Relaxed surfaces of VCrO4H2 (P21/c)

Miller indices refer to the conventional cell with roughly a = 5.7 Å, b = 4.3 Å, c = 5.7 Å, beta = 117.6°. A slab's termination, or an adsorbate's site, needn't be the most stable one. Unless it was free, the lattice is the bulk crystal's, which may come from another functional.

A (10-1) slab (6 Cr, 12 H, 24 O and 6 V atoms, net moment 6 μB), relaxed in r2SCAN+rVV10:
48
Lattice="4.3682 0 0 0 5.8906 0 0 0 28.2795" pbc="T T F"
H 3.573 5.792 6.418
O 2.786 5.823 6.969
O 3.183 2.875 7.165
H 4.112 2.868 7.466
Cr 2.242 1.453 8.137
V 2.265 4.387 8.201
O 1.106 2.933 8.678
O 1.151 0.007 8.841
O 3.281 1.513 9.707
O 3.353 4.379 9.69
Cr 0.083 2.917 10.351
V 0.041 5.889 10.375
H 2.078 1.487 10.585
H 2.068 4.4 10.593
O 1.241 1.489 11.185
O 1.258 4.352 11.181
O 3.377 5.867 12.142
O 3.506 2.959 12.161
H 4.336 2.952 12.754
V 2.339 1.436 12.949
Cr 2.294 4.377 12.889
H 0.266 5.83 12.977
O 1.086 5.793 13.602
O 1.212 2.904 13.655
O 3.402 1.408 14.596
O 3.277 4.416 14.629
H 2.456 4.382 15.247
V 0.137 2.887 15.333
Cr 0.125 5.825 15.336
H 2.16 1.378 15.476
O 1.334 1.35 16.079
O 1.208 4.355 16.099
O 3.42 2.839 17.04
O 3.487 5.855 17.063
H 4.315 5.808 17.634
Cr 2.325 1.397 17.843
H 0.219 2.812 17.825
V 2.3 4.3 17.812
O 1.059 2.798 18.485
O 1.214 5.817 18.527
O 3.327 4.301 19.426
O 3.311 1.395 19.554
V 0.114 5.823 20.013
Cr 0.052 2.877 20.121
H 1.957 1.459 20.73
O 1.031 1.455 21.046
O 0.624 4.397 21.263
H 1.427 4.428 21.79

A (11-1) slab (8 Cr, 16 H, 32 O and 8 V atoms, net moment 10 μB), relaxed in r2SCAN+rVV10 with the first 24 atoms held:
64
Lattice="5.8906 0 0 2.8866 6.5502 0 0 0 27.4636" pbc="T T F"
O 2.979 4.854 11.771
O 5.86 4.895 11.902
Cr 2.945 2.913 12.209
V 5.891 2.913 12.209
Cr 4.389 6.188 12.209
V 7.334 6.188 12.209
O 5.921 0.931 12.516
O 2.912 0.972 12.647
O 4.417 3.075 13.528
O 1.535 3.201 13.583
H 2.946 1.066 13.674
H 7.392 4.211 13.79
H 4.389 4.529 13.883
H 5.949 1.123 14
O 4.355 5.538 14.09
O 7.364 5.664 14.145
O 5.983 1.217 15.026
O 2.974 1.258 15.157
Cr 1.502 2.551 15.464
V 4.447 2.551 15.464
Cr 2.945 5.826 15.464
V 5.891 5.826 15.464
O 5.921 3.844 15.771
O 2.912 3.885 15.902
H 7.263 5.57 7.028
H 4.386 5.525 7.122
H 2.814 1.759 7.46
O 7.221 6.405 7.503
O 4.404 6.353 7.618
O 2.944 1.929 8.404
O 5.957 2.03 8.539
Cr 4.407 3.302 8.777
V 5.833 0.066 8.852
Cr 5.883 6.513 8.922
O 2.834 4.562 8.974
V 1.435 3.225 9.108
O 5.82 4.607 9.369
O 4.448 0.149 10.249
O 1.527 0.236 10.29
H 5.789 4.699 10.391
H 1.495 1.214 10.504
H 4.395 1.664 10.639
H 2.946 4.797 10.776
O 4.353 2.643 10.878
O 1.482 2.749 10.917
O 4.421 5.99 16.755
O 7.423 6.06 16.814
H 2.93 3.945 16.906
H 1.594 1.001 17.197
H 4.438 0.983 17.207
H 5.968 4.018 17.198
O 1.531 1.976 17.385
O 4.432 1.98 17.417
O 5.971 4.144 18.234
O 2.995 4.226 18.574
V 4.473 5.497 18.564
Cr 7.366 5.488 18.603
Cr 5.943 2.233 18.76
O 3 0.111 19.123
V 3.013 2.226 19.071
O 5.919 0.235 19.194
O 1.533 2.382 19.942
O 4.472 2.414 19.963
H 5.916 0.353 20.156

A (010) slab (6 Cr, 12 H, 24 O and 6 V atoms, net moment 9.7 μB), relaxed in r2SCAN+rVV10:
48
Lattice="5.6707 0 0 2.6722 5.0703 0 0 0 29.5671" pbc="T T F"
H 5.498 1.53 7.183
O 5.389 1.641 8.129
O 3.212 4.054 8.181
Cr 3.9 2.446 9.194
V 0.159 0.133 9.358
H 6.156 3.571 9.418
O 4.279 0.76 10.264
O 5.704 3.385 10.253
O 1.494 0.89 10.376
O 2.841 3.451 10.562
H 3.403 3.729 11.381
V 5.556 5.045 11.448
Cr 1.366 2.564 11.478
H 5.01 1.338 11.628
O 5.508 1.676 12.428
O 4.121 4.192 12.578
O 6.933 4.188 12.582
O 2.698 1.672 12.675
H 2.189 1.324 13.496
V 0.035 0.003 13.67
Cr 4.196 2.535 13.665
H 6.223 3.738 13.804
O 5.712 3.39 14.632
O 1.463 0.887 14.753
O 4.299 0.887 14.757
O 2.877 3.39 14.878
H 3.387 3.738 15.706
V 2.87 0.003 15.84
Cr 1.361 2.535 15.845
H 5.025 1.324 16.014
O 5.533 1.672 16.835
O 4.098 4.188 16.927
O 6.956 4.192 16.932
O 2.673 1.676 17.081
H 2.175 1.338 17.882
Cr 4.201 2.564 18.031
H 6.238 3.729 18.129
V 2.721 5.045 18.062
O 5.676 3.451 18.947
O 4.329 0.89 19.134
O 1.444 0.76 19.246
O 2.868 3.385 19.257
H 3.32 3.571 20.092
V 2.994 0.133 20.152
Cr 6.735 2.446 20.316
O 6.048 4.054 21.328
O 2.553 1.641 21.381
H 2.663 1.53 22.327

A (111) slab (10 Cr, 20 H, 40 O and 10 V atoms, net moment 10 μB), relaxed in r2SCAN+rVV10:
80
Lattice="7.1581 0 0 -0.5487 7.1852 0 0 0 25.5664" pbc="T T F"
O 1.695 2.867 7.334
O 4.965 6.486 7.348
O 4.191 1.768 7.375
O 0.29 5.24 7.407
H 4.132 2.728 7.641
H 0.738 2.851 7.566
H 4.019 6.443 7.623
H 0.147 6.726 7.916
Cr 5.877 1.113 8.042
Cr 2.447 1.216 8.02
V 2.039 4.786 7.964
V 5.77 4.754 8.007
O 0.601 0.458 8.343
O 3.885 4.171 8.446
O 6.407 2.945 8.464
O 2.541 6.605 8.48
O 5.376 0.624 9.782
O 2.746 1.791 9.773
O 1.504 4.31 9.84
O 6.122 5.327 9.801
V 3.533 0.016 10.336
Cr 3.298 3.572 10.296
Cr 6.847 3.589 10.269
H 1.415 5.224 10.313
V 6.604 7.122 10.313
H 1.452 1.841 10.421
H 5.171 1.961 10.424
H 4.757 5.401 10.468
O 0.514 1.86 10.873
O 5.09 2.887 10.852
O 3.857 5.395 10.935
O 1.222 6.556 10.968
O 4.019 0.598 12.194
O 2.695 3.079 12.165
O 0.042 4.23 12.169
O 6.01 6.755 12.271
H 6.287 4.238 12.647
H 6.459 0.491 12.718
V 0.913 2.452 12.783
V 4.492 2.452 12.783
H 2.526 4.413 12.848
Cr 0.639 6.045 12.783
Cr 4.218 6.045 12.783
H 2.698 0.666 12.919
O 2.426 5.334 13.295
O 1.785 0.674 13.397
O 6.29 1.825 13.401
O 4.965 4.306 13.372
O 0.056 5.533 14.598
O 4.579 6.694 14.631
O 3.895 2.017 14.715
O 1.313 3.044 14.694
H 3.813 2.943 15.142
H 0.374 3.063 15.146
H 3.68 6.689 15.098
V 5.452 4.888 15.231
Cr 2.137 1.315 15.298
Cr 5.687 1.332 15.27
V 1.832 4.967 15.253
H -0.137 6.865 15.253
O 0.323 0.594 15.726
O 6.239 3.113 15.793
O 3.609 4.28 15.784
O 2.315 6.762 15.766
O 5.099 0.733 17.121
O 2.578 1.959 17.103
O 5.895 5.484 17.087
O 1.226 4.446 17.223
Cr 6.538 3.688 17.547
Cr 3.108 3.791 17.524
V 3.215 0.15 17.559
V 6.945 0.118 17.603
H 1.131 5.364 17.65
H 4.853 2.176 17.925
H 4.418 5.646 17.943
H 1.089 2.053 18.001
O 0.132 2.037 18.233
O 4.794 3.136 18.192
O 3.471 5.604 18.218
O 0.988 6.849 18.159
